Relaxed structures from a DFT study of a Ga dangling bond (backed by two As and one O) near the interface of Al2O3 on Ga-terminated GaAs(001)

They can include metastable forms and reference structures, such as a clean host or a free molecule. Learned potentials proposed many of the starting structures, and made any amorphous part.

A reaction's end (Al56As48Ga56H2O95), relaxed in HSE06:
257
Lattice="11.3358 0 0 0 11.3358 0 -0.0466 0.1965 31.2178" pbc="T T T"
O 1.737 4.087 0.236
Ga 8.669 8.698 0.153
Ga 2.569 8.824 0.227
Ga 8.163 2.746 0.254
Ga 5.801 5.501 0.32
Ga 0.134 11.257 0.315
Ga 5.262 0.472 0.484
Ga 2.861 2.906 0.975
As 9.814 4.293 1.384
As 1.256 7.152 1.47
As 7.068 7.268 1.484
As 4.1 10.054 1.704
As 9.895 10.057 1.739
As 1.337 1.336 1.92
As 6.962 1.462 1.872
As 4.37 4.444 1.954
Ga 8.461 5.742 2.916
Ga 11.219 2.969 2.993
Ga 2.692 5.846 3.035
Ga 5.61 8.605 3.001
Ga 11.295 8.532 3.053
Ga 8.448 0.044 3.195
Ga 5.7 2.968 3.333
Ga 2.787 11.348 3.3
As 9.849 7.124 4.448
As 9.846 1.563 4.507
As 1.329 4.351 4.451
As 4.163 7.227 4.462
As 6.999 9.958 4.532
As 4.205 1.509 4.617
As 7.137 4.436 4.569
As 1.322 9.922 4.585
Ga 11.26 0.1 5.914
Ga 2.737 2.948 5.941
Ga 5.592 5.804 5.896
Ga 11.271 5.75 5.908
Ga 8.444 8.535 5.913
Ga 5.627 0.076 5.988
Ga 8.476 2.953 5.978
Ga 2.786 8.576 5.98
As 4.192 4.367 7.325
As 9.852 9.997 7.32
As 1.34 1.501 7.357
As 7.044 1.524 7.369
As 9.885 4.352 7.383
As 1.351 7.156 7.36
As 7.008 7.17 7.365
As 4.192 10.005 7.387
Ga 2.766 0.088 8.789
Ga 8.463 0.083 8.757
Ga 5.596 2.94 8.765
Ga 11.269 2.912 8.79
Ga 8.43 5.746 8.781
Ga 2.788 5.765 8.77
Ga 5.611 8.596 8.798
Ga 11.278 8.605 8.769
As 4.195 1.507 10.185
As 9.857 1.482 10.211
As 1.37 4.337 10.157
As 7.014 4.334 10.216
As 4.178 7.193 10.212
As 9.841 7.189 10.177
As 1.358 10.005 10.226
As 7.049 10.023 10.177
Ga 11.297 5.771 11.546
Ga 5.637 0.091 11.593
Ga 2.753 2.917 11.577
Ga 8.405 2.866 11.63
Ga 5.61 5.791 11.622
Ga 8.437 8.606 11.613
Ga 11.289 0.097 11.656
Ga 2.773 8.593 11.682
As 9.897 4.317 12.922
As 4.148 4.349 12.959
As 6.987 7.256 13.05
As 4.255 10.039 13.042
As 1.379 1.536 13.058
As 6.992 1.462 13.106
As 1.326 7.129 13.054
As 9.878 9.977 13.054
Ga 8.49 5.762 14.247
Ga 2.886 0.164 14.442
Ga 5.488 2.95 14.41
Ga 11.277 2.989 14.442
Ga 2.777 5.706 14.453
Ga 11.306 8.589 14.505
Ga 8.434 11.316 14.496
Ga 5.545 8.614 14.597
As 6.993 4.445 15.585
As 9.872 1.493 15.8
As 9.834 7.047 15.831
As 1.581 9.968 15.785
As 3.999 7.201 15.902
As 4.119 1.647 15.998
As 1.358 4.318 15.963
As 7.086 9.958 16.084
Ga 8.222 2.892 16.9
Ga 0.224 0.197 16.98
Ga 5.62 5.829 17.05
Ga 5.818 0.399 17.233
Ga 0.162 5.982 17.333
Ga 8.202 8.029 17.35
Ga 2.38 2.724 17.611
Ga 2.642 8.589 17.696
O 6.997 1.779 17.895
O 0.901 7.686 17.912
H 5.028 4.757 18.045
O 6.661 7.169 17.96
O 1.292 1.238 18.19
O 11.17 10.414 18.436
O 8.707 3.687 18.466
O 4.309 8.393 18.653
O 4.799 11.226 18.698
Al 11.102 8.709 18.816
O 11.252 5.08 18.929
O 9.424 8.018 18.863
O 2.827 3.883 19.009
O 2.323 9.984 19.22
Al 7.547 2.438 19.506
Al 5.812 7.619 19.549
Al 1.122 11.292 19.558
Al 10.026 3.877 19.69
Al 4.023 9.749 19.797
Al 5.214 0.785 20.115
O 6.385 3.779 20.084
Al 4.382 4.044 20.087
Al 1.377 4.752 20.132
O 4.923 6.057 20.229
O 6.923 0.753 20.326
O 9.132 2.307 20.322
O 1.883 6.594 20.292
O 0.338 3.171 20.357
O 7.342 6.911 20.404
O 6.07 9.306 20.451
Al 8.88 7.694 20.583
O -0.023 8.595 20.591
O 4.354 2.228 20.693
Al 7.225 5.201 20.812
O 10.9 11.28 20.784
O 9.039 4.916 20.866
O 1.857 0.886 21.003
Al 3.468 6.691 21.047
O 8.737 9.372 21.113
O 3.836 8.441 21.168
Al 7.331 10.502 21.212
O 4.28 11.016 21.187
O 3.084 4.653 21.282
Al 9.738 1.123 21.36
Al 0.573 7.073 21.413
Al 10.403 9.798 21.595
Al 0.897 2.206 21.672
O 0.3 5.297 21.651
Al 3.389 1.184 21.822
O 9.886 7.141 22.051
O 8.567 0.242 22.234
Al 5.026 9.267 22.25
Al 9.987 5.269 22.394
O 6.754 5.205 22.529
O 10.767 1.846 22.624
O 2.164 2.738 22.82
O 6.473 10.325 22.849
O 3.547 6.553 22.918
Al 2.984 4.477 23.037
O 1.053 7.685 23.017
O 6.04 7.872 23.044
O 6.674 2.111 23.272
O 9.02 3.858 23.318
Al 5.39 6.185 23.332
O 10.749 9.685 23.328
O 3.987 0.853 23.46
Al 7.229 3.797 23.513
O 4.63 4.377 23.626
O 3.725 9.404 23.603
Al 7.661 0.346 23.762
Al 10.652 7.624 23.826
Al 2.649 7.92 23.792
Al 9.838 2.459 24.002
O 10.632 5.829 24.024
Al 7.136 8.863 24.095
O 1.49 0.681 24.275
Al 5.336 1.617 24.281
Al 0.381 10.662 24.475
Al 3.081 10.894 24.454
Al 1.535 2.567 24.61
O 2.025 4.436 24.556
O 8.245 10.19 24.576
O 8.775 7.812 24.687
O 8.762 1.394 24.842
O 11.157 3.085 24.956
O 1.765 9.687 25.011
O 5.304 6.284 25.084
O 6.423 0.497 25.214
O 6.818 4.212 25.161
Al 5.01 4.456 25.413
Al 10.87 4.804 25.393
O 4.677 2.647 25.519
O 2.321 7.182 25.467
Al 9.483 9.38 25.504
O 11.022 8.174 25.568
O 6.115 8.955 25.629
O 10.61 10.774 25.827
O 3.99 11.394 25.932
Al 2.243 5.46 26.009
Al 1.334 8.463 26.226
O 9.394 5.13 26.327
Al 5.857 7.332 26.345
Al 7.792 1.149 26.418
O 2.023 2.295 26.371
Al 5.649 10.524 26.372
Al 8.964 7.097 26.5
Al 3.7 1.726 26.599
O 3.751 4.87 26.64
Al 7.608 4.57 26.715
O 0.625 5.23 26.729
O 7.343 6.504 26.821
O 7.919 2.778 27.037
O 8.881 8.907 27.098
O 4.613 7.238 27.585
Al 10.534 11.081 27.555
O 6.68 11.492 27.611
O 2.085 9.018 27.747
O 9.072 0.681 27.798
Al 0.858 2.295 27.77
O 6.042 4.53 27.787
O 4.827 9.841 27.845
O 0.692 0.553 28.021
O 10.671 3.16 27.986
O 9.95 6.913 27.989
Al 10.403 5.171 28.085
O 4.347 1.676 28.213
Al 4.502 5.541 28.255
Al 9.011 2.654 28.422
Al 3.741 8.542 28.385
O 11.01 9.696 28.51
O 8.617 4.513 28.727
Al 9.662 8.543 28.76
Al 4.831 11.317 28.766
Al 1.423 10.352 28.913
O 1.859 2.834 29.111
O 3.028 5.378 29.104
Al 7.693 11.455 29.212
Al 6.943 4.859 29.276
O 3.021 11.291 29.28
Al 3.132 1.714 29.526
O 0.095 5.339 29.574
O 5.678 6.026 29.727
O 8.423 9.844 29.711
Al 1.711 4.573 29.781
O 8.291 1.849 29.873
O 3.505 8.483 30.06
O 6.008 11.453 30.078
H 10.774 0.97 30.402
O 9.784 7.722 30.462
O 1.177 10.15 30.698
O 6.912 4.231 30.912
O 3.931 1.965 31.05
Ga 10.859 6.255 31.129

A reaction's end (Al56As48Ga56H2O95), relaxed in HSE06:
257
Lattice="11.3358 0 0 0 11.3358 0 -0.0466 0.1965 31.2178" pbc="T T T"
O 1.738 4.087 0.238
Ga 8.668 8.697 0.155
Ga 2.569 8.823 0.229
Ga 8.162 2.746 0.258
Ga 5.799 5.502 0.325
Ga 0.133 11.256 0.315
Ga 5.262 0.471 0.485
Ga 2.861 2.905 0.976
As 9.814 4.292 1.384
As 1.255 7.151 1.47
As 7.068 7.266 1.486
As 4.101 10.053 1.705
As 9.895 10.055 1.74
As 1.337 1.334 1.92
As 6.961 1.46 1.873
As 4.37 4.442 1.957
Ga 8.461 5.739 2.916
Ga 11.218 2.967 2.993
Ga 2.689 5.843 3.034
Ga 5.609 8.603 3.002
Ga 11.294 8.529 3.053
Ga 8.447 0.041 3.195
Ga 5.7 2.963 3.333
Ga 2.785 11.345 3.3
As 9.849 7.119 4.447
As 9.845 1.559 4.505
As 1.328 4.347 4.451
As 4.16 7.224 4.46
As 6.997 9.954 4.532
As 4.204 1.504 4.616
As 7.138 4.431 4.568
As 1.321 9.918 4.583
Ga 11.258 0.095 5.911
Ga 2.736 2.944 5.939
Ga 11.268 5.745 5.908
Ga 5.589 5.797 5.889
Ga 8.442 8.53 5.911
Ga 5.626 0.072 5.988
Ga 8.475 2.947 5.977
Ga 2.784 8.573 5.979
As 4.194 4.36 7.321
As 9.851 9.992 7.316
As 1.338 1.495 7.352
As 7.044 1.518 7.369
As 9.883 4.346 7.383
As 1.35 7.152 7.358
As 7.001 7.164 7.357
As 4.19 10.001 7.386
Ga 2.764 0.085 8.785
Ga 8.462 0.074 8.755
Ga 5.595 2.933 8.764
Ga 11.269 2.904 8.788
Ga 8.418 5.737 8.773
Ga 2.79 5.759 8.762
Ga 5.609 8.589 8.794
Ga 11.275 8.599 8.765
As 1.378 4.329 10.147
As 4.195 1.5 10.184
As 9.855 1.475 10.207
As 7.011 4.327 10.217
As 4.177 7.187 10.209
As 9.828 7.183 10.16
As 1.356 10.001 10.222
As 7.047 10.011 10.173
Ga 11.281 5.758 11.512
Ga 5.635 0.077 11.589
Ga 2.761 2.916 11.577
Ga 8.401 2.853 11.631
Ga 5.604 5.786 11.622
Ga 8.434 8.595 11.611
Ga 11.288 0.092 11.652
Ga 2.77 8.589 11.675
As 9.909 4.303 12.904
As 4.154 4.345 12.97
As 1.285 7.134 13.018
As 4.26 10.02 13.048
As 9.873 9.971 13.047
As 6.983 1.447 13.1
As 1.388 1.528 13.05
As 7 7.229 13.053
Ga 8.506 5.727 14.25
Ga 2.893 0.16 14.439
Ga 5.514 2.953 14.425
Ga 11.281 2.977 14.431
Ga 2.709 5.693 14.398
Ga 11.29 8.588 14.508
Ga 8.428 11.304 14.491
Ga 5.596 8.61 14.595
As 7.014 4.436 15.596
As 9.883 1.473 15.788
As 9.826 7.041 15.833
As 3.828 7.33 15.802
As 1.567 9.98 15.782
As 4.123 1.646 15.994
As 1.347 4.319 15.961
As 7.096 9.944 16.101
H 4.518 6.261 16.655
Ga 8.246 2.871 16.872
Ga 0.222 0.204 16.983
Ga 5.824 0.399 17.228
Ga 0.157 5.992 17.334
Ga 8.175 7.972 17.366
Ga 2.389 2.727 17.604
Ga 5.794 5.271 17.661
Ga 2.602 8.645 17.73
O 7.011 1.773 17.889
O 0.888 7.701 17.922
O 6.661 7.119 17.984
O 1.294 1.244 18.191
O 8.716 3.685 18.45
O 11.174 10.42 18.442
O 4.297 8.4 18.635
O 4.806 11.233 18.697
Al 11.08 8.714 18.823
O 11.257 5.087 18.929
O 9.419 8.007 18.874
O 2.825 3.899 18.995
O 2.332 10.003 19.227
Al 7.567 2.434 19.498
Al 5.815 7.623 19.536
Al 1.121 11.304 19.562
Al 10.036 3.877 19.682
Al 4.045 9.758 19.791
Al 5.223 0.798 20.11
O 6.427 3.78 20.111
Al 4.371 4.052 20.075
Al 1.381 4.763 20.134
O 4.919 6.069 20.246
O 6.932 0.758 20.323
O 9.152 2.303 20.307
O 1.881 6.607 20.294
O 0.347 3.18 20.357
O 7.343 6.909 20.434
O 6.068 9.311 20.438
Al 8.878 7.696 20.593
O -0.023 8.605 20.596
O 4.359 2.24 20.686
Al 7.255 5.2 20.849
O 10.907 11.284 20.791
O 9.06 4.911 20.873
O 1.862 0.897 21.004
Al 3.463 6.71 21.051
O 8.738 9.377 21.119
O 3.836 8.457 21.164
Al 7.332 10.507 21.21
O 4.291 11.029 21.184
O 3.076 4.655 21.276
Al 9.745 1.128 21.363
Al 0.572 7.081 21.417
Al 10.404 9.804 21.601
Al 0.902 2.216 21.674
O 0.313 5.302 21.66
Al 3.397 1.191 21.819
O 9.892 7.143 22.056
O 8.57 0.249 22.235
Al 5.025 9.274 22.253
Al 10.002 5.268 22.401
O 10.772 1.854 22.625
O 6.767 5.211 22.554
O 2.167 2.745 22.824
O 6.475 10.329 22.846
O 3.542 6.563 22.918
Al 2.979 4.486 23.034
O 1.052 7.693 23.022
O 6.037 7.878 23.045
O 6.677 2.113 23.278
O 9.026 3.859 23.326
Al 5.388 6.191 23.332
O 10.749 9.691 23.334
O 3.988 0.857 23.458
Al 7.236 3.796 23.527
O 4.627 4.387 23.622
O 3.725 9.411 23.604
Al 7.663 0.351 23.763
Al 10.654 7.626 23.831
Al 2.646 7.928 23.799
Al 9.844 2.459 24.007
O 10.638 5.831 24.031
Al 7.137 8.865 24.096
O 1.492 0.685 24.279
Al 5.336 1.618 24.283
Al 0.382 10.666 24.48
Al 3.081 10.9 24.454
Al 1.539 2.572 24.613
O 2.026 4.442 24.559
O 8.245 10.192 24.575
O 8.776 7.814 24.688
O 8.764 1.396 24.845
O 11.161 3.086 24.962
O 1.767 9.689 25.013
O 5.303 6.289 25.084
O 6.424 0.499 25.216
O 6.814 4.212 25.17
Al 5.007 4.46 25.41
Al 10.872 4.805 25.399
O 4.672 2.652 25.515
O 2.322 7.186 25.472
Al 9.484 9.384 25.505
O 11.022 8.177 25.572
O 6.116 8.957 25.63
O 10.611 10.778 25.83
O 3.992 11.399 25.931
Al 2.243 5.463 26.014
Al 1.334 8.467 26.23
O 9.394 5.131 26.331
Al 5.857 7.335 26.347
Al 7.793 1.151 26.422
O 2.025 2.298 26.374
Al 5.65 10.526 26.373
Al 8.963 7.099 26.502
Al 3.701 1.73 26.6
O 3.753 4.873 26.642
Al 7.606 4.572 26.723
O 0.626 5.232 26.734
O 7.343 6.506 26.823
O 7.92 2.779 27.042
O 8.881 8.91 27.099
O 4.615 7.24 27.588
Al 10.535 11.084 27.559
O 6.681 11.493 27.612
O 9.073 0.682 27.801
Al 0.858 2.297 27.772
O 6.044 4.531 27.796
O 2.085 9.021 27.75
O 4.826 9.843 27.845
O 0.693 0.555 28.024
O 10.671 3.161 27.99
O 9.949 6.915 27.991
Al 10.403 5.174 28.089
O 4.348 1.679 28.214
Al 4.505 5.543 28.259
Al 9.012 2.656 28.426
Al 3.742 8.544 28.387
O 11.01 9.698 28.512
O 8.617 4.516 28.732
Al 9.661 8.545 28.762
Al 4.831 11.319 28.767
Al 1.424 10.354 28.915
O 1.86 2.836 29.113
O 3.029 5.38 29.107
Al 7.693 11.456 29.214
Al 6.944 4.862 29.283
O 3.022 11.294 29.281
Al 3.133 1.716 29.527
O 0.096 5.341 29.576
O 5.679 6.03 29.732
O 8.423 9.844 29.712
Al 1.712 4.575 29.784
O 8.29 1.85 29.875
O 3.505 8.485 30.061
O 6.008 11.453 30.079
H 10.769 0.97 30.404
O 9.782 7.722 30.463
O 1.178 10.151 30.7
O 6.912 4.231 30.918
O 3.931 1.965 31.052
Ga 10.858 6.256 31.131
